Relaxed structures: Si0.9375Ge0.0625/Si0.8125Ge0.1875 on Si0.5Ge0.5(001)

Each layer is strained to the substrate's lattice, and an alloy is one quasirandom cell.

A superlattice of the two layers (Ge11Si85), relaxed in r2SCAN:
96
Lattice="7.8362 0 0 0 7.8362 0 0 0 32.3429" pbc="T T T"
Si 0.009 3.921 0.683
Si 3.909 3.919 0.675
Si -0.001 7.832 0.686
Si 3.918 7.834 0.678
Si 5.874 0 2.02
Si 1.962 3.923 2.02
Si 5.875 3.917 2.011
Si 1.962 7.831 2.02
Si 1.96 1.963 3.349
Si 5.876 1.96 3.356
Si 1.961 5.873 3.359
Si 5.875 5.875 3.357
Si 0.004 1.963 4.685
Si 3.914 1.963 4.694
Si 0.002 5.873 4.693
Si 3.916 5.873 4.698
Si 0.024 0.005 6.013
Si 3.894 0 6.022
Si 0 3.913 6.034
Si 3.918 3.917 6.043
Si 1.955 0.004 7.377
Ge 5.882 0.004 7.379
Si 1.955 3.914 7.378
Si 5.882 3.914 7.38
Si 1.958 1.96 8.726
Si 5.878 1.984 8.748
Si 1.934 5.876 8.706
Si 5.902 5.853 8.727
Si 0.004 1.963 10.075
Si 3.914 1.963 10.076
Si 0.004 5.873 10.075
Ge 3.914 5.873 10.076
Si 0.001 0.002 11.411
Si 3.917 0.026 11.432
Si 0.003 3.917 11.419
Si 3.915 3.892 11.441
Si 1.955 0.007 12.762
Si 5.881 0.005 12.756
Si 1.955 3.912 12.764
Si 5.881 3.913 12.767
Si 1.954 1.963 14.109
Si 5.882 1.953 14.106
Si 1.96 5.874 14.09
Si 5.876 5.883 14.096
Si 0 1.959 15.449
Si 3.918 1.959 15.439
Si 0.005 5.878 15.43
Si 3.913 5.878 15.43
Si 3.936 3.924 16.767
Si 7.817 3.925 16.772
Si 0.029 7.831 16.773
Si 3.889 7.832 16.768
Ge 1.961 3.919 18.144
Si 5.874 3.943 18.117
Si 1.962 7.835 18.144
Ge 5.875 7.811 18.117
Si 1.961 1.935 19.511
Ge 5.876 1.985 19.51
Si 1.961 5.901 19.511
Si 5.876 5.853 19.5
Si 3.923 5.877 20.846
Si 7.832 5.877 20.835
Si 0.025 1.958 20.864
Si 3.893 1.958 20.874
Si 0.004 3.925 22.183
Si 3.915 3.925 22.199
Si 3.923 7.828 22.199
Si 7.832 7.828 22.183
Si 5.886 -0.001 23.535
Si 1.951 3.947 23.519
Si 5.886 3.918 23.535
Si 1.951 7.807 23.519
Ge 1.932 1.963 24.873
Si 5.903 1.955 24.875
Si 1.933 5.874 24.873
Si 5.902 5.881 24.873
Si 0.002 5.878 26.235
Ge 3.914 5.878 26.237
Ge 3.945 1.959 26.266
Si 7.811 1.959 26.262
Si 3.942 3.927 27.63
Si 7.811 3.926 27.586
Si 0.023 7.83 27.586
Si 3.894 7.828 27.629
Ge 1.95 3.919 28.972
Si 5.885 3.95 28.959
Si 1.95 7.835 28.972
Ge 5.885 7.804 28.958
Si 1.953 1.935 30.34
Ge 5.883 1.985 30.34
Si 1.954 5.901 30.34
Si 5.882 5.853 30.349
Si 0.025 1.957 31.703
Si 3.893 1.957 31.692
Si 0.002 5.877 31.684
Si 3.916 5.877 31.672
